Relaxed point defects in RuCa15O16 (Im-3m)

Each is one defect in a periodic cell, named by the atoms that it adds and removes. Nearby atoms may have rearranged, and its site needn't be the most stable one. Unless it was free, the lattice is the bulk crystal's, which may come from another functional.

O in place of one Ca atom (Ca29O33Ru2, charge -1, atomic moments summing to 1 μB), loosely relaxed in r2SCAN:
64
Lattice="0 0 -9.5052 0 9.5052 0 9.5052 0 0" pbc="T T T"
O 0.068 4.744 -7.315
Ca 2.359 0.002 -7.161
Ca 7.214 -0.001 -7.176
O 0.034 9.502 -7.222
O 4.786 -0.001 -7.133
Ca 0.046 2.401 -7.12
O 2.415 2.381 -7.138
Ca 4.792 2.414 -7.083
O 7.172 2.372 -7.128
Ca 2.334 4.755 -7.101
Ca 0.025 7.09 -7.089
O 2.408 7.131 -7.132
Ca 4.779 7.111 -7.115
O 7.141 7.133 -7.131
Ca 7.28 4.752 -6.986
O 4.74 4.769 -6.94
Ca 0.066 0.002 -4.757
Ca 4.764 0.049 -4.757
O 7.132 0.001 -4.755
O 0.064 2.204 -4.757
Ca 7.304 2.316 -4.756
Ca 2.338 2.424 -4.757
O 4.678 2.433 -4.756
O 6.439 4.337 -4.758
O 2.67 4.767 -4.756
Ru 4.649 4.798 -4.757
O 8.007 5.075 -4.758
O 4.764 6.956 -4.756
Ca 2.336 7.094 -4.757
Ca 7.22 7.168 -4.756
O 0.067 7.324 -4.756
O 2.444 9.494 -4.756
O 4.742 4.77 -2.576
Ca 7.279 4.752 -2.529
Ca 2.359 0.003 -2.352
O 4.786 0 -2.381
Ca 0.046 2.4 -2.393
O 2.415 2.381 -2.376
Ca 4.791 2.414 -2.428
O 7.171 2.372 -2.385
Ca 2.334 4.755 -2.415
Ca 0.024 7.089 -2.423
O 2.407 7.131 -2.382
Ca 4.778 7.112 -2.398
O 7.14 7.132 -2.382
O 0.034 9.501 -2.291
Ca 7.215 9.504 -2.335
O 0.068 4.743 -2.203
Ru 0.033 -0.001 -0.004
O 2.356 0.003 -0.004
Ca 4.788 0.008 -0.004
O 7.219 0.002 -0.004
O 0.038 2.285 -0.004
Ca 2.369 2.361 -0.004
O 4.792 2.387 -0.003
Ca 7.212 2.374 -0.003
Ca 0.019 4.76 -0.007
O 2.463 4.758 -0.004
Ca 4.802 4.754 -0.004
O 7.131 4.754 -0.005
O 4.781 7.125 -0.003
Ca 7.208 7.135 -0.004
O 0.027 7.217 -0.004
Ca 2.35 7.155 -0.005

O in place of one Ca atom (Ca29O33Ru2, charge -3, atomic moments summing to 0.9 μB), loosely relaxed in r2SCAN:
64
Lattice="0 0 -9.5052 0 9.5052 0 9.5052 0 0" pbc="T T T"
O 0.087 4.716 -7.335
O 0.034 9.495 -7.226
Ca 7.214 9.496 -7.163
Ca 0.043 2.412 -7.11
O 2.404 2.364 -7.144
Ca 4.787 2.435 -7.063
O 7.178 2.357 -7.13
O 4.737 4.749 -7.07
Ca 2.366 4.751 -7.053
O 2.405 7.135 -7.143
Ca 4.781 7.063 -7.089
O 7.152 7.136 -7.134
Ca 2.36 9.5 -7.149
O 4.788 9.495 -7.146
Ca 0.028 7.039 -7.025
Ca 7.292 4.755 -6.859
Ca 0.05 0.04 -4.758
O 2.435 0.019 -4.756
Ca 4.754 0.006 -4.758
O 7.126 0.002 -4.755
O 0.038 2.229 -4.756
O 4.672 2.365 -4.756
Ca 7.236 2.374 -4.757
Ca 2.342 2.477 -4.757
O 6.447 4.408 -4.758
O 2.372 4.778 -4.757
Ru 4.543 4.761 -4.756
O 8.347 5.244 -4.759
Ca 2.371 7.062 -4.758
O 4.75 7.054 -4.756
Ca 7.207 7.094 -4.757
O 0.14 7.421 -4.756
Ca 7.292 4.754 -2.656
Ca 2.365 4.751 -2.461
Ca 0.025 7.038 -2.488
Ca 0.043 2.41 -2.402
O 2.404 2.364 -2.369
Ca 4.787 2.436 -2.448
O 7.178 2.357 -2.384
O 4.736 4.75 -2.445
O 2.402 7.136 -2.373
Ca 4.778 7.064 -2.421
O 7.149 7.135 -2.38
Ca 2.361 9.501 -2.363
O 4.788 9.497 -2.37
O 0.033 9.494 -2.286
Ca 7.214 9.495 -2.347
O 0.086 4.715 -2.181
Ca 4.786 0.007 -0.006
O 0.036 2.274 -0.003
Ca 2.371 2.369 -0.004
O 4.793 2.371 -0.003
Ca 7.211 2.393 -0.004
O 2.446 4.75 -0.004
Ca 0.01 4.761 -0.005
Ca 4.803 4.757 -0.005
O 7.139 4.751 -0.003
Ca 2.351 7.131 -0.005
O 4.789 7.144 -0.002
Ca 7.218 7.109 -0.004
O 0.03 7.214 -0.004
Ru 0.03 9.498 -0.004
O 2.355 9.502 -0.004
O 7.218 9.503 -0.003

O in place of one Ru atom (Ca30O33Ru, charge -2), loosely relaxed in r2SCAN:
64
Lattice="0 0 -9.5052 0 9.5052 0 9.5052 0 0" pbc="T T T"
O 7.106 4.747 -9.504
O 8.151 9.323 -9.499
Ca 2.31 0 -7.169
Ca 0.021 2.31 -7.192
Ca 0.014 7.203 -7.207
Ca 7.228 9.499 -7.194
O 2.399 2.384 -7.122
Ca 4.766 2.386 -7.117
O 7.141 2.37 -7.135
O 0.01 4.752 -7.091
Ca 2.402 4.753 -7.114
Ca 7.13 4.753 -7.108
O 2.397 7.121 -7.121
Ca 4.763 7.117 -7.115
O 7.132 7.129 -7.13
O 4.748 9.504 -7.101
O 4.769 4.751 -7.047
O 0.039 0.007 -6.945
O 2.433 0.001 -4.753
O 0.011 2.417 -4.753
Ca 2.405 2.392 -4.753
Ca 7.133 2.387 -4.753
O 4.771 2.457 -4.753
O 7.062 4.75 -4.751
Ca 0.017 4.756 -4.753
O 2.474 4.753 -4.753
Ru 4.767 4.752 -4.752
O 4.77 7.046 -4.752
O 0.011 7.092 -4.752
Ca 2.401 7.116 -4.753
Ca 7.133 7.113 -4.752
Ca 0.015 9.503 -4.752
Ca 4.765 9.504 -4.753
O 7.11 9.503 -4.752
O 0.04 0.007 -2.559
O 4.77 4.752 -2.457
O 4.749 -0.001 -2.406
O 2.399 2.384 -2.384
Ca 4.766 2.387 -2.388
O 7.14 2.37 -2.37
O 0.01 4.752 -2.414
Ca 2.403 4.753 -2.392
Ca 7.131 4.753 -2.395
O 2.397 7.121 -2.385
Ca 4.763 7.117 -2.39
O 7.132 7.129 -2.374
Ca 2.312 0 -2.337
Ca 0.02 2.311 -2.314
Ca 0.014 7.203 -2.296
Ca 7.23 9.499 -2.311
Ca 4.604 0.001 -0.002
O 6.693 0.06 -0.002
Ca 2.307 2.331 0
Ca 7.218 2.345 0.001
O 4.746 2.406 0
O 0.024 2.543 0
Ca 0.018 4.745 0
O 2.431 4.746 0
Ca 4.759 4.75 0.001
O 0.049 6.931 0
O 4.747 7.098 0
Ca 2.311 7.167 -0.001
Ca 7.208 7.175 0.001
O 2.444 9.503 0

Ca in place of one O atom (Ca31O31Ru2, charge +2, atomic moments summing to 1.4 μB), loosely relaxed in r2SCAN:
64
Lattice="0 0 -9.5052 0 9.5052 0 9.5052 0 0" pbc="T T T"
O 7.219 0.044 -9.461
Ca 7.102 2.445 -9.486
Ca 4.824 4.714 -9.502
O 4.795 7.122 -9.503
Ca 7.21 7.125 -9.503
Ca 2.549 6.82 -9.431
Ru 9.152 0.632 -8.874
O 4.739 0 -7.162
Ca 0.006 7.107 -7.165
O 2.399 7.133 -7.17
Ca 7.102 0.019 -7.061
O 2.35 2.358 -7.148
Ca 4.753 2.417 -7.089
O 7.09 2.425 -7.08
Ca 2.423 4.723 -7.066
O 0.016 4.77 -7.118
O 4.748 4.761 -7.055
Ca 7.089 4.775 -7.081
Ca 4.788 7.098 -7.088
O 7.138 7.151 -7.136
Ca 2.396 9.501 -7.066
Ca 9.471 2.505 -7.002
O 9.494 9.445 -7.03
Ca 4.824 0.004 -4.792
Ca 2.422 2.44 -4.782
Ca 9.491 4.736 -4.77
O 0.024 7.08 -4.801
Ca 2.424 7.076 -4.788
Ca 7.094 7.094 -4.772
O 2.44 9.502 -4.835
Ca 9.493 9.489 -4.786
O 7.122 0.001 -4.735
O 0.016 2.389 -4.737
Ca 7.089 2.425 -4.731
O 4.747 2.451 -4.745
O 2.457 4.761 -4.745
Ru 4.757 4.758 -4.747
O 7.048 4.764 -4.741
O 4.752 7.063 -4.743
Ca 2.549 0.075 -2.685
O 0.06 9.467 -2.563
Ca 9.439 6.96 -2.546
O 4.795 0.003 -2.384
Ca 7.21 0.003 -2.38
Ca 0.006 2.342 -2.399
O 2.398 2.336 -2.373
Ca 4.787 2.417 -2.407
O 7.137 2.37 -2.354
O 0.024 4.706 -2.426
Ca 2.423 4.718 -2.43
Ca 7.094 4.734 -2.412
O 4.751 4.763 -2.443
Ca 4.786 7.102 -2.404
O 7.148 7.128 -2.378
O 2.341 7.24 -2.266
Ca 0.914 8.725 -0.781
O 9.494 2.475 -0.062
O 4.739 2.343 0
Ca 2.396 2.44 -0.005
O 2.44 4.671 -0.004
Ca 9.493 4.72 -0.017
O 7.122 4.77 0.001
O 0.059 6.942 -0.039
Ca 4.925 9.498 -0.007

Ca in place of one O atom (Ca31O31Ru2, charge +4), loosely relaxed in r2SCAN:
64
Lattice="0 0 -9.5052 0 9.5052 0 9.5052 0 0" pbc="T T T"
O 4.75 2.324 -9.495
Ca 2.452 2.475 -9.49
Ca 7.059 2.503 -9.462
O 2.44 4.644 -9.497
Ca 4.84 4.731 -9.5
O 7.143 4.76 -9.497
O 4.797 7.152 -9.499
O 0.033 2.372 -9.435
Ca 2.572 6.757 -9.418
Ru 9.036 0.631 -8.88
O 4.751 0.014 -7.185
O 2.36 2.356 -7.153
O 2.396 7.182 -7.192
O 0.033 0.074 -7.137
Ca 4.765 2.438 -7.072
O 7.105 2.427 -7.082
O 0.027 4.785 -7.112
O 4.752 4.775 -7.057
Ca 7.092 4.795 -7.068
Ca 0.014 7.09 -7.146
Ca 4.797 7.105 -7.09
O 7.158 7.198 -7.143
Ca 2.453 0.019 -7.033
Ca 7.058 0.048 -7.006
Ca 9.476 2.54 -6.968
Ca 2.431 4.738 -7.042
O 2.44 0.013 -4.865
Ca 4.839 0.01 -4.777
Ca 9.501 0.003 -4.776
Ca 2.431 2.467 -4.77
Ca 9.499 4.757 -4.751
O 0.034 7.119 -4.805
Ca 2.429 7.083 -4.787
Ca 7.096 7.093 -4.768
O 7.142 0.012 -4.749
O 0.028 2.396 -4.724
Ca 7.093 2.443 -4.714
O 4.752 2.453 -4.734
O 2.463 4.775 -4.734
Ru 4.762 4.768 -4.741
O 7.056 4.771 -4.739
O 4.754 7.077 -4.746
Ca 2.57 0.094 -2.751
Ca 9.437 6.956 -2.552
O 0.068 9.485 -2.533
O 4.796 0.007 -2.355
Ca 7.209 -0.001 -2.437
Ca 0.014 2.361 -2.417
Ca 4.796 2.416 -2.404
O 0.034 4.703 -2.389
Ca 2.429 4.724 -2.426
Ca 7.096 4.741 -2.417
O 4.753 4.761 -2.432
Ca 4.795 7.103 -2.404
O 7.159 7.134 -2.375
O 2.396 2.319 -2.327
O 7.157 2.366 -2.312
O 2.347 7.297 -2.213
Ca 0.996 8.711 -0.802
O 7.342 0.003 0
Ca 9.501 4.732 -0.001
O 0.069 6.976 -0.023
Ca 7.209 7.072 -0.005
Ca 5.009 9.494 -0.014

Ca in place of one O atom (Ca31O31Ru2, charge -2, atomic moments summing to 1.7 μB), loosely relaxed in r2SCAN:
64
Lattice="0 0 -9.5052 0 9.5052 0 9.5052 0 0" pbc="T T T"
O 6.982 0.007 -9.496
Ca 2.324 2.391 -9.474
O 4.734 2.369 -9.502
Ca 7.156 2.358 -9.478
Ca 4.821 4.7 -9.5
Ca 2.531 6.89 -9.479
Ca 7.202 7.184 -9.5
Ru 9.325 0.7 -8.813
O 4.731 0.004 -7.165
O 2.404 7.115 -7.168
Ca 0.01 7.154 -7.2
Ca 2.322 0.034 -7.114
Ca 7.156 0.027 -7.145
O 2.417 2.436 -7.075
Ca 4.761 2.409 -7.07
O 7.079 2.453 -7.055
Ca 2.438 4.742 -7.075
O 0.016 4.792 -7.121
O 4.761 4.771 -7.112
Ca 7.092 4.769 -7.088
Ca 4.783 7.121 -7.092
O 7.134 7.129 -7.139
Ca 0.002 2.483 -7.018
O 9.474 9.384 -6.906
Ca 4.823 0.003 -4.807
Ca 2.453 2.42 -4.764
Ca 0.002 4.729 -4.776
O 0.023 7.058 -4.795
Ca 2.452 7.084 -4.796
Ca 7.09 7.111 -4.778
O 4.764 7.283 -4.762
O 2.409 9.498 -4.821
Ca 9.496 9.486 -4.774
O 7.147 0 -4.731
O 4.756 2.224 -4.73
O 0.016 2.389 -4.712
Ca 7.076 2.405 -4.735
O 2.408 4.756 -4.749
Ru 4.764 4.759 -4.745
O 7.116 4.764 -4.74
Ca 2.534 0.027 -2.625
O 0.072 9.429 -2.602
Ca 9.489 6.985 -2.529
Ca 0.01 2.301 -2.355
O 2.404 2.343 -2.387
Ca 4.784 2.389 -2.409
O 7.135 2.371 -2.372
O 0.023 4.714 -2.444
Ca 2.437 4.711 -2.433
O 4.768 4.743 -2.386
Ca 7.105 4.727 -2.405
O 2.375 7.134 -2.369
Ca 4.794 7.091 -2.44
O 7.165 7.115 -2.388
O 4.805 9.491 -2.399
Ca 7.205 0.005 -2.323
Ca 0.822 8.824 -0.683
O 9.477 2.607 -0.124
O 0.07 6.904 -0.075
O 2.443 4.689 -0.007
Ca 9.494 4.734 -0.021
O 7.124 4.774 0
O 4.804 7.07 -0.013
Ca 4.784 9.498 -0.009

Ca in place of one O atom (Ca31O31Ru2, charge -4, atomic moments summing to 2.1 μB), loosely relaxed in r2SCAN:
64
Lattice="0 0 -9.5052 0 9.5052 0 9.5052 0 0" pbc="T T T"
Ca 7.271 2.3 -9.473
Ca 4.767 4.694 -9.485
Ca 2.36 7.109 -9.496
O 4.791 7.066 -9.502
O 2.393 4.726 -9.444
Ru 0.076 0.938 -8.784
Ca 1.208 3.373 -8.092
Ca 2.302 0.001 -7.236
O 4.871 4.794 -7.248
Ca 0.023 7.097 -7.187
O 4.779 9.488 -7.154
Ca 7.167 9.468 -7.229
Ca 4.76 2.383 -7.1
O 9.441 4.736 -7.062
Ca 7.107 4.754 -7.09
O 2.417 7.149 -7.108
Ca 4.82 7.148 -7.113
O 7.148 7.115 -7.144
O 6.953 2.418 -7.022
O 9.463 9.312 -6.932
Ca 2.759 4.957 -6.787
Ca 9.074 2.107 -6.662
O 7.149 0.014 -4.777
O 7.277 4.738 -4.761
O 0.024 7.082 -4.755
Ca 7.106 7.077 -4.767
O 4.775 7.255 -4.763
O 2.389 9.469 -4.755
Ca 4.762 9.489 -4.776
O 4.747 2.222 -4.73
Ca 2.445 2.385 -4.701
Ca 6.989 2.429 -4.669
Ca 0.021 4.744 -4.718
Ru 4.812 4.772 -4.672
Ca 2.432 7.118 -4.709
Ca 0.024 9.395 -4.743
O 0.069 2.36 -4.587
O 2.273 4.768 -4.637
O 0.016 9.407 -2.569
O 9.479 4.81 -2.45
Ca 0 2.208 -2.408
O 2.455 2.294 -2.448
Ca 4.802 2.371 -2.408
O 7.135 2.35 -2.37
Ca 2.404 4.701 -2.365
Ca 7.057 4.732 -2.45
Ca 4.767 7.046 -2.417
O 2.392 7.07 -2.372
O 7.138 7.101 -2.392
Ca 0.009 7.166 -2.36
Ca 2.359 9.408 -2.375
O 4.784 9.464 -2.413
Ca 7.188 9.48 -2.346
O 4.73 4.707 -2.215
O 0.21 2.722 -0.382
Ca 2.52 2.056 -0.251
Ca 9.351 4.853 -0.255
O 2.66 9.331 -0.105
O 7.011 9.422 -0.056
O 4.826 2.31 -0.021
O 7.124 4.739 -0.02
O 0.016 6.982 -0.021
Ca 7.174 7.153 -0.016
Ca 4.825 9.442 -0.027

Ca in place of one O atom (Ca31O31Ru2, charge +3, atomic moments summing to 0.4 μB), loosely relaxed in r2SCAN:
64
Lattice="0 0 -9.5052 0 9.5052 0 9.5052 0 0" pbc="T T T"
O 7.261 0.03 -9.478
O 4.755 2.345 -9.496
O 0.013 2.376 -9.462
Ca 2.435 2.439 -9.493
Ca 7.07 2.48 -9.465
O 2.437 4.661 -9.499
Ca 4.831 4.727 -9.494
O 7.144 4.765 -9.497
O 4.813 7.134 -9.496
Ca 2.576 6.805 -9.41
Ru 9.06 0.591 -8.918
O 4.755 0.012 -7.165
Ca 0.021 7.097 -7.151
O 2.402 7.158 -7.165
O 0.013 0.047 -7.132
Ca 2.435 0.016 -7.067
O 2.364 2.369 -7.14
Ca 4.759 2.438 -7.07
O 7.105 2.431 -7.079
Ca 2.438 4.734 -7.051
O 0.028 4.778 -7.115
Ca 7.1 4.788 -7.066
Ca 4.801 7.104 -7.079
O 7.161 7.185 -7.137
Ca 7.07 0.045 -7.028
Ca 9.489 2.509 -6.999
O 4.761 4.776 -7.05
Ca 0.004 0.004 -4.785
O 2.436 0.009 -4.845
Ca 4.83 0.015 -4.783
Ca 2.437 2.458 -4.776
Ca 0.002 4.749 -4.761
O 0.035 7.114 -4.804
Ca 2.438 7.088 -4.78
Ca 7.101 7.097 -4.766
O 7.144 0.012 -4.743
O 0.028 2.395 -4.731
Ca 7.099 2.443 -4.721
O 4.761 2.459 -4.733
O 2.466 4.777 -4.733
Ru 4.768 4.771 -4.737
O 7.065 4.775 -4.735
O 4.762 7.079 -4.739
Ca 2.575 0.099 -2.702
Ca 9.437 6.963 -2.545
O 0.066 9.493 -2.53
O 4.813 0.01 -2.376
Ca 7.209 0.005 -2.411
O 2.401 2.345 -2.352
Ca 0.019 2.357 -2.411
Ca 4.8 2.428 -2.403
O 0.035 4.705 -2.396
Ca 2.438 4.73 -2.421
Ca 7.101 4.744 -2.412
O 4.761 4.769 -2.43
Ca 4.793 7.104 -2.403
O 7.156 7.137 -2.372
O 7.161 2.373 -2.325
O 2.342 7.271 -2.239
Ca 0.989 8.708 -0.801
Ca 0.004 4.724 -0.001
O 0.066 6.979 -0.016
Ca 7.209 7.097 0.001
Ca 4.925 9.498 -0.011

Ca in place of one O atom (Ca31O31Ru2, charge +1, atomic moments summing to 1.4 μB), loosely relaxed in r2SCAN:
64
Lattice="0 0 -9.5052 0 9.5052 0 9.5052 0 0" pbc="T T T"
O 7.106 0.025 -9.48
Ca 2.361 2.413 -9.497
Ca 7.114 2.409 -9.478
Ca 4.826 4.707 -9.5
Ca 7.207 7.15 -9.502
Ca 2.547 6.836 -9.443
Ru 9.183 0.617 -8.888
Ca 0.01 7.121 -7.167
O 2.403 7.127 -7.166
Ca 2.361 0.009 -7.093
O 4.73 0.001 -7.149
Ca 7.114 0.027 -7.096
O 2.375 2.381 -7.125
Ca 4.754 2.414 -7.091
O 7.082 2.438 -7.068
Ca 2.42 4.726 -7.073
O 0.016 4.77 -7.113
O 4.751 4.764 -7.05
Ca 7.095 4.771 -7.088
Ca 4.792 7.106 -7.096
O 7.14 7.143 -7.133
Ca 9.485 2.468 -7.038
O 9.488 9.435 -6.987
Ca 4.825 0.007 -4.798
Ca 2.42 2.434 -4.78
Ca 9.495 4.734 -4.772
O 0.024 7.077 -4.792
Ca 2.424 7.08 -4.788
Ca 7.102 7.101 -4.772
O 2.445 9.502 -4.835
Ca 9.494 9.494 -4.779
O 7.123 0.001 -4.735
O 0.016 2.393 -4.736
Ca 7.095 2.418 -4.735
O 4.75 2.456 -4.742
O 2.461 4.76 -4.746
Ru 4.761 4.758 -4.748
O 7.052 4.765 -4.741
O 4.757 7.06 -4.748
Ca 2.547 0.063 -2.67
O 0.068 9.469 -2.559
Ca 9.458 6.979 -2.527
Ca 7.207 0.003 -2.354
Ca 0.01 2.339 -2.385
O 2.403 2.34 -2.379
Ca 4.791 2.41 -2.4
O 7.14 2.373 -2.362
O 0.024 4.714 -2.429
Ca 2.424 4.719 -2.427
Ca 7.102 4.734 -2.405
O 4.757 4.758 -2.446
Ca 4.793 7.099 -2.407
O 7.155 7.123 -2.382
O 4.799 9.503 -2.411
O 2.356 7.205 -2.301
Ca 0.937 8.765 -0.741
O 9.488 2.518 -0.071
O 4.73 2.357 0
O 2.445 4.671 -0.005
Ca 9.494 4.726 -0.013
O 7.123 4.77 0
O 0.068 6.947 -0.038
O 4.799 7.095 -0.003
Ca 4.862 9.495 -0.01

Ca in place of one O atom (Ca31O31Ru2, charge -1, atomic moments summing to 2.5 μB), loosely relaxed in r2SCAN:
64
Lattice="0 0 -9.5052 0 9.5052 0 9.5052 0 0" pbc="T T T"
O 7.032 0.01 -9.493
Ca 2.335 2.388 -9.474
O 4.735 2.361 -9.502
Ca 7.126 2.384 -9.472
Ca 4.819 4.699 -9.498
Ca 2.554 6.85 -9.45
Ca 7.193 7.163 -9.503
Ru 9.266 0.634 -8.88
O 4.732 0.003 -7.173
Ca 0.013 7.128 -7.169
O 2.401 7.121 -7.166
Ca 2.332 0.034 -7.116
Ca 7.127 0.033 -7.12
O 2.405 2.422 -7.088
Ca 4.755 2.414 -7.066
O 7.083 2.442 -7.066
Ca 2.437 4.735 -7.065
O 0.017 4.777 -7.121
O 4.758 4.769 -7.116
Ca 7.089 4.767 -7.083
Ca 4.786 7.112 -7.08
O 7.141 7.138 -7.137
Ca 0.003 2.454 -7.047
O 9.479 9.409 -6.956
Ca 4.821 0.006 -4.81
Ca 2.452 2.431 -4.771
Ca 9.503 4.731 -4.775
O 0.021 7.075 -4.79
Ca 2.451 7.084 -4.788
Ca 7.079 7.103 -4.774
O 4.756 7.286 -4.753
O 2.396 9.501 -4.834
Ca 9.495 9.493 -4.775
O 4.752 2.225 -4.731
O 0.017 2.389 -4.728
Ca 7.074 2.411 -4.737
O 2.406 4.762 -4.743
Ru 4.759 4.761 -4.744
O 7.11 4.763 -4.741
O 7.151 9.504 -4.738
Ca 2.559 0.055 -2.666
O 0.066 9.461 -2.562
Ca 9.468 6.987 -2.527
Ca 0.014 2.332 -2.381
O 2.401 2.344 -2.381
Ca 4.787 2.401 -2.416
O 7.143 2.371 -2.364
O 0.022 4.718 -2.427
Ca 2.436 4.718 -2.432
Ca 7.095 4.731 -2.412
O 4.761 4.75 -2.378
Ca 4.789 7.092 -2.436
O 7.158 7.118 -2.384
O 4.805 9.496 -2.389
Ca 7.195 0.003 -2.345
O 2.358 7.174 -2.329
Ca 0.943 8.787 -0.721
O 9.483 2.559 -0.097
O 2.431 4.676 -0.004
Ca 9.494 4.734 -0.014
O 7.129 4.767 -0.001
O 0.064 6.945 -0.043
O 4.804 7.08 -0.007
Ca 4.814 9.497 -0.009

Ca in place of one O atom (Ca31O31Ru2, charge -3, atomic moments summing to 1.1 μB), loosely relaxed in r2SCAN:
64
Lattice="0 0 -9.5052 0 9.5052 0 9.5052 0 0" pbc="T T T"
O 6.993 0.011 -9.494
Ca 7.093 2.344 -9.48
Ca 4.751 4.792 -9.495
O 7.096 4.762 -9.488
Ca 9.422 4.788 -9.501
O 9.469 6.998 -9.487
Ca 7.181 7.163 -9.503
O 2.635 9.309 -9.489
Ru 0.711 0.617 -9.449
Ca 3.457 1.319 -8.199
Ca 9.486 2.298 -7.168
O 4.753 4.896 -7.249
O 4.727 0.008 -7.105
Ca 7.097 0.015 -7.141
O 7.139 2.41 -7.091
Ca 2.377 4.815 -7.077
Ca 7.126 4.813 -7.08
O 9.483 4.754 -7.123
O 2.309 7.082 -7.102
Ca 4.72 7.146 -7.093
O 7.08 7.137 -7.128
Ca 9.404 7.122 -7.143
Ca 1.982 9.261 -6.965
O 9.31 9.405 -6.848
Ca 4.963 2.795 -6.707
O 2.235 4.77 -4.775
O 4.708 7.285 -4.779
Ca 4.697 0.016 -4.739
O 7.059 0.01 -4.719
Ca 2.384 2.417 -4.726
Ca 7.143 2.399 -4.674
O 9.495 2.358 -4.727
O 7.261 4.747 -4.74
Ca 9.491 4.736 -4.74
Ru 4.814 4.853 -4.677
Ca 2.377 7.089 -4.714
Ca 7.051 7.091 -4.742
O 9.478 7.096 -4.734
O 2.298 9.494 -4.704
Ca 9.414 9.479 -4.675
O 4.775 2.256 -4.629
O 2.408 2.469 -2.499
Ca 2.413 4.831 -2.504
Ca 4.737 7.053 -2.469
O 9.418 9.45 -2.493
Ca 4.762 2.416 -2.402
O 0.004 4.737 -2.364
Ca 7.083 4.749 -2.409
O 2.358 7.144 -2.379
O 7.105 7.124 -2.361
O 4.735 9.49 -2.404
Ca 2.28 0.03 -2.307
Ca 9.478 2.292 -2.326
O 7.119 2.37 -2.341
Ca 9.486 7.156 -2.327
Ca 7.155 9.496 -2.344
O 4.737 4.739 -2.234
Ca 2.199 2.732 -0.339
Ca 4.859 9.263 -0.21
O 4.695 2.414 -0.028
O 9.366 2.569 -0.004
O 2.326 4.875 -0.017
Ca 2.287 7.116 -0.008
O 4.767 7.082 -0.027

Ru in place of one O atom (Ca30O31Ru3, charge +2), loosely relaxed in r2SCAN:
64
Lattice="0 0 -9.5052 0 9.5052 0 9.5052 0 0" pbc="T T T"
Ca 4.818 4.676 -9.495
O 7.142 4.719 -9.499
Ca 9.468 4.743 -9.498
O 4.763 7.061 -9.456
Ca 7.111 7.121 -9.48
O 9.417 7.181 -9.454
Ca 2.535 6.709 -9.217
O 9.486 9.497 -7.4
O 2.372 2.34 -7.166
Ca 2.393 9.47 -7.166
O 4.757 9.49 -7.156
Ca 7.121 9.498 -7.159
Ca 4.762 2.389 -7.117
O 7.135 2.368 -7.138
Ca 9.5 2.358 -7.148
O 0.011 4.737 -7.132
O 4.743 4.737 -7.051
Ca 7.1 4.741 -7.082
O 7.135 7.122 -7.095
Ca 9.493 7.122 -7.124
Ca 2.407 4.669 -7.023
O 2.381 7.052 -7.024
Ca 4.792 7.071 -7.034
O 2.351 0.001 -4.921
Ca 4.818 0.01 -4.83
O 7.141 0.007 -4.786
Ca 9.467 0.008 -4.763
O 0.011 2.374 -4.769
Ca 7.099 2.424 -4.764
Ca 2.406 2.483 -4.837
O 4.742 2.455 -4.769
Ca 2.396 7.11 -4.766
O 2.433 4.795 -4.71
Ru 4.743 4.769 -4.737
O 7.045 4.763 -4.743
Ca 9.479 4.77 -4.736
O 4.73 7.073 -4.697
Ca 7.094 7.1 -4.728
O 0.017 7.152 -4.708
Ca 2.534 0.289 -2.797
O 2.38 2.482 -2.454
Ca 7.11 0.026 -2.385
O 4.762 0.05 -2.445
O 7.134 2.411 -2.384
Ca 9.492 2.381 -2.384
Ca 4.79 2.472 -2.434
Ca 2.396 4.74 -2.396
O 0.017 4.797 -2.354
O 4.729 4.809 -2.433
Ca 7.093 4.778 -2.405
Ca 4.765 7.146 -2.36
O 7.111 7.152 -2.354
O 9.416 0.051 -2.324
Ca 9.455 7.189 -2.317
O 2.377 7.49 -2.016
Ru 1.819 8.913 -0.593
O 9.486 2.106 -0.009
Ca 2.392 2.34 -0.036
Ca 7.122 2.347 -0.008
O 4.757 2.35 -0.016
O 2.352 4.585 0.001
Ca 4.811 9.496 -0.01
O 7.124 9.5 -0.006
Ru 9.479 9.503 -0.003

Ru in place of one O atom (Ca30O31Ru3, charge +4), loosely relaxed in r2SCAN:
64
Lattice="0 0 -9.5052 0 9.5052 0 9.5052 0 0" pbc="T T T"
Ca 4.807 0.015 -9.473
Ca 7.165 2.385 -9.5
O 7.137 4.698 -9.465
Ca 0.016 4.797 -9.472
Ca 4.781 4.78 -9.477
Ca 7.023 7.022 -9.469
O 4.7 7.135 -9.467
O 7.086 9.358 -9.502
O 4.817 2.419 -9.442
O 2.419 4.818 -9.443
O 2.549 0.241 -9.285
O 0.244 2.543 -9.261
Ru 0.588 0.566 -8.972
O 4.801 0.062 -7.075
Ca 4.954 2.433 -7.07
O 7.165 2.384 -7.11
O 0.061 4.812 -7.075
Ca 7.094 4.809 -7.057
Ca 2.429 4.963 -7.073
Ca 4.807 7.102 -7.061
Ca 9.486 7.149 -7.105
O 2.377 7.175 -7.117
O 7.15 7.15 -7.105
Ca 7.157 9.49 -7.104
O 0.195 0.227 -7.012
Ca 9.339 2.549 -6.959
O 4.731 4.736 -7.014
Ca 2.546 9.349 -6.958
Ca 0.021 0.024 -4.75
O 7.136 0.034 -4.778
O 4.742 2.486 -4.762
O 2.485 4.744 -4.766
O 0.033 7.138 -4.782
Ca 4.778 0.021 -4.725
O 2.422 0.068 -4.706
O 0.066 2.427 -4.698
Ca 7.103 2.44 -4.688
Ca 0.02 4.78 -4.726
Ru 4.769 4.77 -4.731
O 7.078 4.764 -4.727
Ca 2.438 7.108 -4.692
O 4.763 7.076 -4.73
Ca 7.105 7.105 -4.731
Ca 2.439 2.439 -4.554
Ca 6.988 0.021 -2.496
Ca 0.027 6.987 -2.493
O 9.476 9.463 -2.505
O 4.721 0.036 -2.363
Ca 0.011 2.415 -2.351
Ca 4.814 2.446 -2.394
O 0.038 4.717 -2.363
Ca 2.45 4.813 -2.401
O 4.773 4.77 -2.425
Ca 7.109 4.767 -2.384
Ca 4.767 7.107 -2.387
Ca 2.412 0.01 -2.345
O 2.397 2.397 -2.346
O 7.172 2.366 -2.331
O 2.371 7.167 -2.338
O 7.179 7.178 -2.336
Ru 9.023 9.019 -0.671
Ca 2.542 2.546 -0.166
O 9.36 7.082 -0.016
Ca 2.385 7.158 -0.002
